Relaxed point defects in ZrVC2 (R-3m)

Each is one defect in a periodic cell, named by the atoms that it adds and removes. Nearby atoms may have rearranged, and its site needn't be the most stable one. Unless it was free, the lattice is the bulk crystal's, which may come from another functional.

One C vacancy (C29V15Zr15, net moment 1.4 μB), relaxed in r2SCAN:
59
Lattice="4.7073 6.3414 5.1073 -3.1382 7.2474 -5.1073 -4.7073 6.3414 5.1073" pbc="T T T"
Zr -3.137 7.248 -5.031
V -1.395 6.223 -2.614
V -3.145 9.273 -2.611
C -1.575 4.553 -1.413
C -1.589 9.942 -1.4
C -4.691 9.951 -1.408
Zr 0.001 5.432 -0.01
Zr -3.139 10.873 -0.009
Zr 0.005 10.865 -0.036
Zr -1.534 8.166 0.092
C 0.001 3.606 1.414
C -1.566 6.328 1.411
C 1.576 6.335 1.41
C -0.015 9.048 1.393
C -3.142 9.068 1.412
C -4.723 11.794 1.412
C -1.554 11.799 1.41
C 1.568 11.778 1.443
C -6.285 14.492 1.448
C -3.135 14.485 1.416
C 0.005 14.498 1.443
V 1.616 4.554 2.547
V 1.561 10.022 2.547
V -0.175 12.573 2.49
V -3.135 12.76 2.545
V -1.595 4.578 2.559
V -3.155 7.248 2.561
V 0.021 7.215 2.567
V -4.664 9.923 2.565
V -1.603 9.929 2.579
V -4.792 15.358 2.572
V -1.497 15.378 2.553
C -3.139 5.442 3.703
C 3.144 5.437 3.695
C -0.005 5.454 3.697
C -4.699 8.149 3.701
C -1.573 8.163 3.707
C 1.565 8.154 3.695
C -3.137 10.844 3.699
C 0.004 10.886 3.697
C -4.723 13.581 3.701
C -1.555 13.581 3.698
C -3.139 16.312 3.701
Zr -1.567 6.358 5.083
Zr 1.567 6.352 5.076
Zr -3.126 9.058 5.1
Zr -0.004 9.053 5.121
Zr 3.131 9.053 5.055
Zr -1.565 11.776 5.093
Zr -3.136 14.495 5.099
Zr -1.575 17.211 5.066
Zr 1.564 11.737 5.178
Zr -0.035 14.513 5.182
C -1.574 9.972 6.523
C 1.573 9.986 6.494
C -0.01 12.677 6.523
C -1.548 15.391 6.49
V -0.027 10.89 7.67
V -1.573 13.544 7.661
